Relaxed structures from a DFT study of these cases:
- a Si vacancy with added H near the interface of SiO2 on Si(001) (model 3)
- a Si vacancy near the interface of SiO2 on Si(001) (model 3)

They can include metastable forms and reference structures, such as a clean host or a free molecule. Learned potentials proposed many of the starting structures, and made any amorphous part.

A periodic cell (H6O69Si132, charge -1, net moment 1 μB), relaxed in HSE06:
207
Lattice="10.8886 0 0 0 10.8886 0 0.5359 0.1607 30.0152" pbc="T T T"
O 2.787 8.181 0.167
O 8.284 2.701 0.275
Si 1.636 7.092 0.633
Si 3.908 9.303 0.637
Si 1.263 1.274 0.743
Si 4.383 4.113 0.664
Si 7.215 1.563 0.809
Si 7.434 7.368 0.793
Si 9.12 9.098 0.755
Si 9.404 3.761 0.862
Si 2.79 5.402 1.867
Si 8.29 5.503 1.994
Si 0.057 8.191 1.987
Si 5.545 8.19 1.954
Si 2.793 10.894 1.989
Si 5.635 2.76 2.087
Si 8.262 10.829 2.112
Si 10.895 2.593 2.196
Si 4.184 1.363 3.345
Si 1.45 4.068 3.328
Si 4.182 6.746 3.276
Si 6.941 4.152 3.425
Si 9.677 6.774 3.395
Si 1.417 9.544 3.367
Si 6.801 9.545 3.418
Si 9.59 1.243 3.536
Si 2.805 8.121 4.648
Si 2.803 2.712 4.697
Si 0.117 5.402 4.745
Si 5.5 5.448 4.74
Si 8.226 8.14 4.701
Si 8.238 2.704 4.769
Si 0.095 10.817 4.831
Si 5.484 10.899 4.774
Si 1.447 1.356 6.095
Si 6.867 1.35 6.122
Si 9.617 4.048 6.096
Si 4.155 4.053 6.083
Si 1.474 6.777 6.073
Si 6.857 6.811 6.092
Si 4.123 9.485 6.067
Si 9.574 9.463 6.12
Si 8.206 5.401 7.408
Si 10.952 8.094 7.429
Si 2.78 10.85 7.425
Si 5.501 2.695 7.456
Si 10.946 2.677 7.46
Si 2.808 5.411 7.451
Si 5.496 8.173 7.468
Si 8.221 10.847 7.473
Si 4.154 1.3 8.783
Si 9.576 1.319 8.838
Si 1.417 4.045 8.785
Si 6.868 4.046 8.805
Si 9.556 6.746 8.758
Si 4.167 6.769 8.825
Si 1.403 9.493 8.765
Si 6.851 9.521 8.87
Si 2.78 2.651 10.094
Si 10.876 5.368 10.096
Si 2.76 8.148 10.123
Si 8.206 2.693 10.194
Si 5.545 5.407 10.184
Si 8.198 8.06 10.157
Si 10.932 10.807 10.159
Si 5.496 10.919 10.239
Si 4.098 4.04 11.438
Si 1.28 6.807 11.376
Si 1.466 1.267 11.458
Si 9.562 4.052 11.542
Si 4.158 9.45 11.513
Si 9.516 9.456 11.494
Si 6.979 6.635 11.619
Si 6.812 1.456 11.659
Si 2.651 5.438 12.616
Si 10.956 2.611 12.738
Si 5.535 8.036 12.821
Si 10.815 8.035 12.849
Si 2.786 10.795 12.861
Si 8.14 10.794 12.851
Si 5.364 2.869 13.051
Si 8.2 5.159 13.129
Si 1.42 4.032 14.005
Si 4.107 6.595 13.999
Si 9.583 1.265 14.065
Si 1.396 9.348 14.081
Si 4.114 1.274 14.248
Si 6.803 9.407 14.261
Si 9.591 6.654 14.36
Si 4.903 4.487 14.867
Si 8.371 2.82 15.314
Si 3.044 3.03 15.359
Si 2.885 8.092 15.388
Si 10.899 10.704 15.364
Si 0.313 5.354 15.573
Si 5.594 10.929 15.621
Si 8.107 8.004 15.684
O 1.066 0.767 16.189
Si 10.148 3.585 16.654
Si 7.375 1.228 16.784
Si 2.01 6.521 16.834
Si 4.055 9.574 16.782
Si 9.35 9.656 16.804
O 2.444 2.78 16.908
Si 5.035 5.376 17.027
Si 0.966 2.081 17.132
O 3.441 5.8 17.296
O 8.368 10.888 17.309
Si 6.793 7.03 17.469
H 3.037 10.418 17.464
H 9.73 3.97 18.016
O 6.926 2.054 18.136
O 5.351 4.204 18.109
O 1.206 7.111 18.143
O 10.102 8.947 18.092
Si 5.365 8.59 18.424
O 0.626 1.474 18.604
Si 6.531 3.428 18.88
O 9.662 6.461 18.95
Si 10.752 7.666 18.852
O 7.794 4.431 19.091
Si 8.11 6.032 19.224
O 5.921 9.912 19.239
O 4.676 7.645 19.593
Si 11.057 1.337 20.133
O 5.926 3.063 20.322
O 11.185 8.191 20.326
O 9.449 1.24 20.444
Si 5.694 10.463 20.739
O 0.79 10.829 20.705
O 4.667 0.812 20.841
O 7.886 6.369 20.816
O 0.709 2.663 20.851
O 3.327 3.045 20.965
Si 4.77 2.384 21.201
Si 4.62 7.746 21.202
Si 11.005 9.473 21.287
O 7.118 10.989 21.268
Si 8.683 0.294 21.527
O 1.678 5.028 21.48
O 9.415 9.74 21.488
Si 1.891 3.409 21.627
O 3.113 7.359 21.637
O 5.064 9.251 21.624
O 5.602 6.71 21.95
Si 7.093 6.16 22.207
Si 2.399 6.137 22.407
O 5.245 2.602 22.735
O 7.041 4.605 22.674
O 0.775 9.171 22.725
O 8.813 0.915 23.014
O 1.747 2.864 23.137
O 3.54 5.298 23.189
O 7.749 7.015 23.419
O 1.38 6.741 23.497
Si 6.254 3.524 23.592
H 2.185 3.302 23.869
Si 0.692 8.129 23.946
O 10.064 7.798 24.322
Si 8.145 1.19 24.449
O 7.261 2.542 24.382
O 5.395 4.339 24.702
Si 3.991 5.122 24.714
Si 8.627 7.258 24.751
O 7.234 10.802 24.917
O 1.418 8.757 25.228
O 2.801 4.23 25.372
O 4.125 6.57 25.39
O 9.363 1.444 25.48
O 8.757 5.844 25.546
O 7.99 8.392 25.725
O 5.472 8.841 25.766
Si 6.913 9.582 25.944
H 2.881 10.675 25.967
O 0.768 2.706 26.162
Si 4.573 7.681 26.471
Si 2.17 9.487 26.451
Si 10.166 2.235 26.625
Si 2.038 3.578 26.638
O 9.354 3.604 26.97
Si 8.965 5.182 27.007
O 3.252 8.415 27.053
O 3.102 2.618 27.374
O 6.928 10.227 27.434
O 5.259 4.17 27.453
O 1.606 4.777 27.615
O 5.405 6.856 27.604
O 1.082 9.948 27.56
O 10.163 6.011 27.74
O 10.345 1.177 27.846
O 5.353 1.456 27.772
O 7.585 5.341 27.824
Si 4.551 2.829 28.046
Si 6.012 5.447 28.137
Si 6.128 0.237 28.517
Si 0.557 5.508 28.597
Si 11.009 10.765 28.572
O 9.905 9.748 29.195
O 1.355 6.705 29.323
O 5.08 10.177 29.312
H 7.691 7.28 29.376
O 7.174 0.927 29.521
O 4.393 3.121 29.626
O 10.887 4.429 29.648
O 5.77 5.339 29.74
H 2.36 2.388 29.801
O 0.943 0.357 29.867

A periodic cell (H6O69Si132, charge -2), relaxed in HSE06:
207
Lattice="10.8886 0 0 0 10.8886 0 0.5359 0.1607 30.0152" pbc="T T T"
O 2.805 8.165 0.185
O 8.303 2.681 0.287
Si 4.396 4.105 0.664
Si 1.653 7.073 0.652
Si 3.923 9.287 0.668
Si 1.282 1.261 0.762
Si 7.231 1.542 0.816
Si 7.451 7.355 0.831
Si 9.139 9.088 0.785
Si 9.415 3.749 0.879
Si 2.815 5.391 1.895
Si 8.305 5.485 2.031
Si 0.079 8.175 2.011
Si 5.563 8.183 1.991
Si 2.807 10.88 2.02
Si 5.651 2.746 2.088
Si 8.279 10.82 2.138
Si 10.914 2.584 2.215
Si 4.205 6.737 3.317
Si 4.207 1.357 3.369
Si 1.475 4.055 3.36
Si 9.7 6.759 3.424
Si 1.436 9.527 3.403
Si 6.952 4.122 3.456
Si 6.826 9.537 3.454
Si 9.611 1.235 3.565
Si 2.836 2.707 4.736
Si 2.826 8.113 4.696
Si 8.256 8.13 4.735
Si 8.265 2.691 4.813
Si 0.144 5.395 4.781
Si 5.525 5.432 4.779
Si 5.513 10.9 4.807
Si 0.116 10.807 4.867
Si 1.48 1.344 6.129
Si 9.654 4.038 6.14
Si 4.167 4.064 6.141
Si 1.488 6.772 6.127
Si 6.906 6.782 6.127
Si 4.157 9.485 6.104
Si 6.897 1.338 6.176
Si 9.603 9.448 6.165
Si 5.55 2.723 7.494
Si 10.996 2.673 7.503
Si 2.801 5.413 7.528
Si 8.274 5.404 7.476
Si 5.53 8.141 7.476
Si 10.974 8.088 7.503
Si 2.815 10.85 7.472
Si 8.255 10.821 7.529
Si 4.183 1.343 8.799
Si 1.445 9.485 8.826
Si 9.629 1.313 8.867
Si 1.408 4.048 8.892
Si 6.926 4.062 8.865
Si 9.62 6.727 8.882
Si 4.188 6.785 8.865
Si 6.89 9.439 8.893
Si 2.848 2.703 10.169
Si 8.289 2.693 10.228
Si 5.576 5.443 10.214
Si 2.791 8.145 10.209
Si 10.99 10.819 10.211
Si 5.531 10.889 10.154
Si 10.883 5.337 10.304
Si 8.211 7.999 10.271
Si 1.515 1.322 11.501
Si 6.843 1.373 11.53
Si 4.239 4.042 11.527
Si 1.438 6.723 11.549
Si 9.592 9.421 11.523
Si 4.163 9.572 11.511
Si 9.456 4.057 11.775
Si 6.932 6.591 11.772
Si 11.071 2.703 12.811
Si 5.569 8.215 12.776
Si 8.226 10.849 12.794
Si 5.762 2.944 12.941
Si 2.927 5.45 12.878
Si 10.861 7.976 12.888
Si 2.88 10.947 12.932
Si 7.776 4.909 13.624
Si 9.633 1.333 14.036
Si 1.409 9.418 14.061
Si 1.564 4.062 14.191
Si 4.286 6.93 14.198
Si 6.888 9.522 14.213
Si 4.313 1.52 14.258
Si 9.499 6.622 14.365
Si 8.454 2.949 15.249
Si 10.925 10.771 15.324
Si 5.99 5.796 15.395
Si 2.836 8.255 15.474
Si 5.638 0.102 15.578
Si 11.146 5.418 15.58
Si 8.257 8.214 15.634
Si 3.115 3.023 15.673
O 1.118 0.843 16.098
Si 7.36 1.338 16.697
Si 10.18 3.625 16.705
Si 4.377 4.711 16.651
Si 1.874 6.607 16.808
Si 4.056 9.729 16.814
Si 9.417 9.827 16.804
O 8.438 0.2 17.247
Si 0.911 2.027 17.177
O 2.43 2.616 17.165
O 3.183 5.71 17.246
Si 6.865 7.173 17.211
H 3.158 10.649 17.565
O 5.123 4.141 17.996
O 6.859 2.124 18.05
H 9.721 3.968 18.069
O 1.122 7.222 18.137
O 10.036 9.074 18.148
Si 5.382 8.592 18.326
O 0.423 1.297 18.552
Si 6.381 3.494 18.746
Si 10.661 7.743 18.842
O 7.625 4.528 18.901
O 9.581 6.527 18.893
Si 8.005 6.11 19.066
O 6.019 9.851 19.213
O 4.732 7.614 19.504
Si 10.961 1.291 20.11
O 5.855 3.147 20.233
O 11.097 8.187 20.349
O 9.368 1.222 20.482
O 4.679 0.827 20.695
O 0.673 2.648 20.722
O 7.767 6.386 20.689
Si 5.676 10.447 20.669
O 0.722 10.826 20.744
O 3.281 3.011 20.942
Si 4.75 2.389 21.108
Si 4.588 7.738 21.104
Si 10.946 9.465 21.312
O 7.055 10.957 21.326
O 1.63 5.003 21.419
O 3.079 7.314 21.512
O 4.953 9.265 21.529
O 9.359 9.722 21.543
Si 8.62 0.27 21.565
Si 1.829 3.383 21.551
O 5.561 6.754 21.941
Si 7.051 6.168 22.118
Si 2.367 6.119 22.323
O 5.25 2.572 22.646
O 6.993 4.611 22.601
O 0.751 9.175 22.738
O 8.78 0.902 23.043
O 1.633 2.848 23.062
O 3.497 5.288 23.131
O 7.762 6.977 23.343
O 1.369 6.735 23.43
Si 6.221 3.519 23.518
H 2.068 3.286 23.796
Si 0.676 8.102 23.928
O 7.228 2.562 24.347
O 10.052 7.759 24.303
Si 8.099 1.206 24.462
O 5.342 4.311 24.631
Si 3.948 5.111 24.656
Si 8.6 7.236 24.697
O 7.18 10.827 24.94
O 1.396 8.698 25.23
O 2.758 4.229 25.334
O 4.107 6.552 25.35
O 9.314 1.461 25.5
O 8.73 5.843 25.535
O 7.952 8.389 25.648
O 5.441 8.83 25.76
Si 6.882 9.572 25.932
H 2.861 10.625 25.946
O 0.762 2.687 26.163
Si 4.552 7.65 26.447
Si 2.148 9.444 26.445
Si 10.155 2.232 26.632
Si 2.036 3.568 26.621
O 9.361 3.613 26.975
Si 8.972 5.192 26.999
O 3.231 8.372 27.045
O 3.123 2.62 27.34
O 5.304 4.136 27.435
O 6.917 10.187 27.438
O 1.608 4.756 27.616
O 5.393 6.822 27.569
O 1.068 9.926 27.553
O 10.183 6.013 27.72
O 10.34 1.162 27.843
O 5.354 1.428 27.784
O 7.6 5.357 27.829
Si 4.566 2.814 28.037
Si 6.022 5.431 28.126
Si 6.139 0.211 28.53
Si 0.564 5.499 28.599
Si 11.015 10.757 28.578
O 9.921 9.744 29.222
O 1.375 6.683 29.334
O 5.097 10.159 29.338
H 7.705 7.267 29.413
O 7.198 0.908 29.517
O 4.398 3.126 29.611
O 10.874 4.429 29.646
O 5.77 5.332 29.726
O 0.976 0.362 29.849
H 2.394 2.382 29.835

A periodic cell (H6O69Si132, charge -2), relaxed in HSE06:
207
Lattice="10.8886 0 0 0 10.8886 0 0.5359 0.1607 30.0152" pbc="T T T"
O 2.782 8.198 0.159
O 8.28 2.715 0.267
Si 1.632 7.108 0.631
Si 3.904 9.318 0.634
Si 1.26 1.296 0.74
Si 4.381 4.124 0.667
Si 7.213 1.577 0.808
Si 7.429 7.39 0.789
Si 9.12 9.116 0.756
Si 9.397 3.777 0.86
Si 2.786 5.418 1.865
Si 2.791 0.026 1.983
Si 8.285 5.524 1.986
Si 0.056 8.208 1.987
Si 5.541 8.209 1.953
Si 5.636 2.776 2.087
Si 8.262 10.847 2.112
Si 10.889 2.611 2.194
Si 4.179 1.382 3.343
Si 1.444 4.087 3.328
Si 4.177 6.766 3.275
Si 6.939 4.178 3.42
Si 9.67 6.793 3.393
Si 1.414 9.566 3.365
Si 6.797 9.566 3.417
Si 9.584 1.265 3.539
Si 2.802 8.144 4.646
Si 2.799 2.732 4.697
Si 0.111 5.423 4.744
Si 5.497 5.469 4.739
Si 8.222 8.161 4.7
Si 5.48 0.034 4.772
Si 8.234 2.735 4.766
Si 0.093 10.839 4.832
Si 1.445 1.378 6.098
Si 6.857 1.388 6.113
Si 4.149 4.077 6.081
Si 9.614 4.071 6.101
Si 1.466 6.802 6.069
Si 6.852 6.833 6.094
Si 4.118 9.51 6.067
Si 9.568 9.487 6.118
Si 2.8 5.436 7.445
Si 8.201 5.425 7.412
Si 10.947 8.119 7.429
Si 2.777 10.873 7.433
Si 5.491 2.721 7.459
Si 10.948 2.701 7.465
Si 5.493 8.202 7.466
Si 8.216 10.889 7.455
Si 4.143 1.329 8.796
Si 9.575 1.34 8.837
Si 1.415 4.073 8.79
Si 6.861 4.068 8.809
Si 4.158 6.795 8.817
Si 9.552 6.775 8.761
Si 1.398 9.515 8.772
Si 6.845 9.576 8.847
Si 2.769 2.679 10.115
Si 10.861 5.38 10.101
Si 8.192 8.13 10.121
Si 2.752 8.166 10.128
Si 5.493 0.062 10.245
Si 8.211 2.716 10.191
Si 5.54 5.447 10.175
Si 10.93 10.831 10.171
Si 4.112 4.063 11.445
Si 1.271 6.818 11.379
Si 1.438 1.303 11.488
Si 4.141 9.483 11.516
Si 9.519 9.475 11.506
Si 9.521 4.102 11.554
Si 6.99 6.711 11.558
Si 6.832 1.473 11.664
Si 2.643 5.443 12.618
Si 10.895 2.635 12.767
Si 5.531 8.062 12.8
Si 10.798 8.027 12.861
Si 2.777 10.822 12.88
Si 8.149 10.812 12.874
Si 5.43 2.922 13.048
Si 8.034 5.165 13.066
Si 1.413 4.027 14.007
Si 4.118 6.598 13.98
Si 9.544 1.29 14.143
Si 1.389 9.344 14.087
Si 4.161 1.294 14.231
Si 9.536 6.595 14.307
Si 6.8 9.41 14.265
Si 4.915 4.493 14.846
Si 3.058 3.027 15.344
Si 8.28 2.788 15.437
Si 2.881 8.07 15.384
Si 10.887 10.694 15.374
Si 11.157 5.317 15.57
Si 5.614 10.935 15.644
Si 8.109 7.973 15.662
O 1.067 0.729 16.217
Si 10.144 3.525 16.683
Si 2.007 6.475 16.819
Si 4.063 9.555 16.764
Si 9.356 9.599 16.814
Si 7.433 1.156 16.874
O 2.473 2.75 16.895
Si 5.039 5.334 17.008
Si 0.991 2.064 17.135
O 3.445 5.762 17.286
O 8.355 10.765 17.419
Si 6.798 6.994 17.453
H 3.052 10.379 17.483
H 9.818 3.94 18.066
O 5.368 4.138 18.067
O 10.139 8.876 18.079
O 6.928 1.961 18.24
O 1.23 7.041 18.163
Si 5.369 8.557 18.402
O 0.692 1.464 18.631
Si 6.532 3.382 18.881
Si 10.772 7.602 18.851
O 9.673 6.408 18.965
O 7.793 4.391 19.095
Si 8.111 5.993 19.206
O 5.92 9.877 19.235
O 4.67 7.623 19.584
Si 11.072 1.303 20.133
O 5.898 3.093 20.336
O 11.19 8.142 20.332
O 9.459 1.196 20.426
Si 5.696 10.44 20.723
O 0.795 10.789 20.706
O 4.682 0.8 20.831
O 7.88 6.343 20.804
O 0.688 2.616 20.905
O 3.308 3.005 20.987
Si 4.766 2.369 21.201
Si 4.614 7.73 21.187
Si 11.008 9.432 21.276
O 7.121 10.953 21.267
Si 8.688 0.259 21.509
O 1.67 4.994 21.503
O 9.418 9.704 21.488
O 3.109 7.334 21.633
O 5.049 9.237 21.617
Si 1.879 3.374 21.653
O 5.597 6.701 21.948
Si 7.089 6.147 22.191
Si 2.401 6.113 22.407
O 5.242 2.58 22.741
O 7.036 4.595 22.674
O 0.776 9.141 22.722
O 8.82 0.893 22.996
O 1.754 2.847 23.173
O 3.551 5.282 23.187
O 7.745 7.004 23.408
O 1.393 6.718 23.511
Si 6.254 3.509 23.584
H 2.19 3.307 23.892
Si 0.693 8.105 23.945
O 10.066 7.77 24.322
Si 8.158 1.183 24.429
O 7.273 2.532 24.368
O 5.399 4.318 24.704
Si 4.004 5.116 24.711
Si 8.62 7.246 24.739
O 7.248 10.8 24.914
O 1.407 8.743 25.231
O 2.807 4.243 25.382
O 4.149 6.568 25.378
O 9.379 1.447 25.458
O 8.739 5.835 25.542
O 7.991 8.387 25.715
O 5.476 8.849 25.765
Si 6.921 9.583 25.94
H 2.881 10.661 25.952
O 0.773 2.719 26.166
Si 2.169 9.478 26.445
Si 4.582 7.681 26.464
Si 10.17 2.237 26.612
Si 2.045 3.587 26.645
O 9.35 3.599 26.961
Si 8.965 5.178 27.002
O 3.255 8.405 27.041
O 3.109 2.622 27.373
O 6.934 10.232 27.43
O 5.266 4.176 27.453
O 1.618 4.784 27.627
O 5.415 6.861 27.598
O 1.09 9.948 27.558
O 10.17 6.01 27.718
O 10.346 1.174 27.828
O 5.36 1.463 27.766
O 7.593 5.34 27.832
Si 4.558 2.834 28.047
Si 6.019 5.452 28.14
Si 6.134 0.242 28.514
Si 0.558 5.519 28.595
Si 11.015 10.771 28.567
O 9.911 9.758 29.192
O 1.347 6.722 29.318
O 5.081 10.185 29.303
H 7.686 7.309 29.37
O 7.177 0.936 29.518
O 4.399 3.129 29.625
O 10.879 4.442 29.641
O 5.768 5.349 29.739
H 2.354 2.415 29.8
O 0.95 0.378 29.853

A periodic cell (H7O69Si132, charge -3), relaxed in r2SCAN:
208
Lattice="10.8886 0 0 0 10.8886 0 0.5359 0.1607 30.0152" pbc="T T T"
O 2.801 8.192 0.135
O 8.314 2.696 0.231
Si 1.652 7.104 0.632
Si 3.922 9.308 0.642
Si 4.395 4.108 0.666
Si 1.289 1.301 0.752
Si 7.244 1.565 0.797
Si 9.421 3.763 0.849
Si 7.453 7.381 0.796
Si 9.135 9.1 0.773
Si 2.808 5.41 1.862
Si 2.829 0.029 1.982
Si 8.329 5.515 1.973
Si 0.082 8.209 1.986
Si 5.565 8.212 1.954
Si 5.676 2.771 2.071
Si 8.289 10.843 2.112
Si 10.912 2.61 2.196
Si 4.222 1.386 3.343
Si 1.477 4.08 3.336
Si 4.207 6.767 3.279
Si 6.985 4.164 3.414
Si 9.706 6.789 3.392
Si 1.45 9.565 3.365
Si 6.831 9.563 3.426
Si 9.611 1.263 3.546
Si 2.837 8.148 4.65
Si 2.847 2.734 4.699
Si 0.148 5.426 4.747
Si 5.543 5.464 4.726
Si 8.267 8.158 4.693
Si 5.52 0.04 4.777
Si 8.276 2.735 4.775
Si 0.131 10.839 4.829
Si 1.493 1.372 6.1
Si 6.901 1.389 6.13
Si 4.192 4.096 6.086
Si 9.667 4.069 6.114
Si 1.502 6.808 6.082
Si 6.914 6.815 6.087
Si 4.16 9.516 6.074
Si 9.614 9.483 6.123
Si 8.281 5.436 7.443
Si 5.541 8.174 7.438
Si 11.018 2.71 7.473
Si 5.547 2.752 7.465
Si 2.837 5.45 7.464
Si 10.994 8.131 7.458
Si 2.825 10.883 7.452
Si 8.274 10.885 7.468
Si 4.183 1.377 8.796
Si 9.642 1.356 8.841
Si 1.468 4.084 8.834
Si 6.928 4.092 8.835
Si 4.197 6.816 8.832
Si 9.643 6.772 8.829
Si 1.453 9.519 8.814
Si 6.896 9.518 8.82
Si 5.541 10.924 10.146
Si 2.861 2.745 10.182
Si 8.287 2.722 10.204
Si 10.96 5.386 10.209
Si 5.568 5.462 10.188
Si 8.244 8.118 10.165
Si 2.813 8.177 10.194
Si 11.002 10.868 10.202
Si 1.508 1.365 11.529
Si 6.838 1.409 11.534
Si 1.468 6.75 11.533
Si 9.603 9.47 11.515
Si 4.164 9.609 11.521
Si 4.277 4.05 11.557
Si 9.538 4.131 11.641
Si 6.938 6.764 11.605
Si 11.031 2.743 12.839
Si 5.548 8.237 12.807
Si 8.193 10.855 12.803
Si 2.93 5.454 12.885
Si 10.89 8.019 12.867
Si 2.864 0.07 12.971
Si 5.791 2.947 12.991
Si 7.926 5.224 13.151
Si 9.609 1.317 14.057
Si 1.391 9.425 14.086
Si 1.577 4.048 14.214
Si 4.288 6.909 14.23
Si 4.341 1.498 14.262
Si 9.531 6.66 14.288
Si 6.887 9.518 14.258
H 7.563 3.587 15.224
Si 5.976 5.775 15.438
Si 10.88 10.748 15.37
Si 2.79 8.21 15.496
Si 11.106 5.388 15.572
Si 8.26 8.156 15.637
Si 8.531 2.568 15.695
Si 3.157 2.993 15.675
Si 5.609 10.947 15.653
O 1.09 0.836 16.106
Si 4.376 4.698 16.675
Si 1.847 6.541 16.847
Si 4.014 9.661 16.847
Si 10.256 3.63 16.86
Si 9.419 9.71 16.884
Si 7.32 1.079 16.996
Si 0.972 1.997 17.221
O 2.503 2.541 17.182
Si 6.852 7.144 17.236
O 3.123 5.614 17.309
O 8.347 10.792 17.541
H 3.13 10.579 17.622
O 5.115 4.035 17.997
O 1.143 7.093 18.233
O 10.111 8.959 18.186
O 6.786 1.954 18.291
H 9.897 3.986 18.252
Si 5.385 8.564 18.352
O 0.483 1.235 18.586
Si 6.344 3.422 18.816
O 7.612 4.444 18.905
O 9.57 6.431 18.939
Si 10.675 7.625 18.911
Si 7.978 6.04 19.068
O 5.968 9.856 19.241
O 4.741 7.577 19.539
Si 10.963 1.223 20.13
O 5.795 3.21 20.327
O 11.074 8.087 20.429
O 9.359 1.145 20.457
O 7.72 6.334 20.689
Si 5.649 10.434 20.707
O 4.672 0.83 20.753
O 0.635 2.586 20.777
O 0.713 10.752 20.766
O 3.234 2.972 21.017
Si 4.571 7.713 21.133
Si 4.72 2.388 21.183
O 1.59 4.973 21.442
Si 10.933 9.397 21.355
O 7.042 10.918 21.365
O 3.054 7.287 21.526
Si 8.613 0.229 21.575
Si 1.777 3.351 21.603
O 4.921 9.246 21.562
O 9.346 9.673 21.591
O 5.534 6.73 21.986
Si 7.029 6.139 22.132
Si 2.353 6.083 22.337
O 6.997 4.584 22.623
O 5.224 2.556 22.724
O 0.756 9.139 22.781
O 8.793 0.918 23.029
O 1.563 2.853 23.127
O 3.501 5.248 23.125
O 7.753 6.97 23.337
O 1.374 6.689 23.47
Si 6.225 3.509 23.563
H 2.033 3.285 23.847
Si 0.678 8.057 23.967
O 10.046 7.717 24.316
O 7.24 2.553 24.383
Si 8.121 1.196 24.462
O 5.365 4.339 24.663
Si 3.953 5.113 24.659
Si 8.585 7.207 24.701
O 7.205 10.803 24.913
O 2.772 4.22 25.335
O 4.088 6.569 25.333
O 1.387 8.647 25.276
O 9.343 1.439 25.495
O 8.697 5.804 25.521
O 7.951 8.363 25.658
O 5.442 8.838 25.736
Si 6.892 9.564 25.924
H 2.86 10.6 25.904
O 0.768 2.701 26.164
Si 4.56 7.657 26.438
Si 2.157 9.437 26.456
Si 10.164 2.229 26.636
Si 2.047 3.573 26.631
O 9.349 3.597 26.968
Si 8.968 5.179 26.996
O 3.252 8.38 27.062
O 3.128 2.611 27.341
O 5.294 4.149 27.425
O 6.937 10.192 27.421
O 5.418 6.829 27.543
O 1.639 4.784 27.605
O 1.093 9.951 27.558
O 5.375 1.436 27.744
O 10.194 6.013 27.675
O 7.607 5.346 27.84
O 10.352 1.173 27.852
Si 4.577 2.813 28.032
Si 6.025 5.435 28.126
Si 6.15 0.22 28.512
Si 0.573 5.519 28.58
Si 11.027 10.768 28.59
O 9.924 9.751 29.2
O 1.363 6.721 29.306
O 5.092 10.168 29.295
H 7.688 7.304 29.377
O 7.206 0.921 29.496
O 4.422 3.111 29.608
O 10.886 4.426 29.604
O 5.76 5.346 29.72
H 2.353 2.426 29.797
O 0.985 0.371 29.86
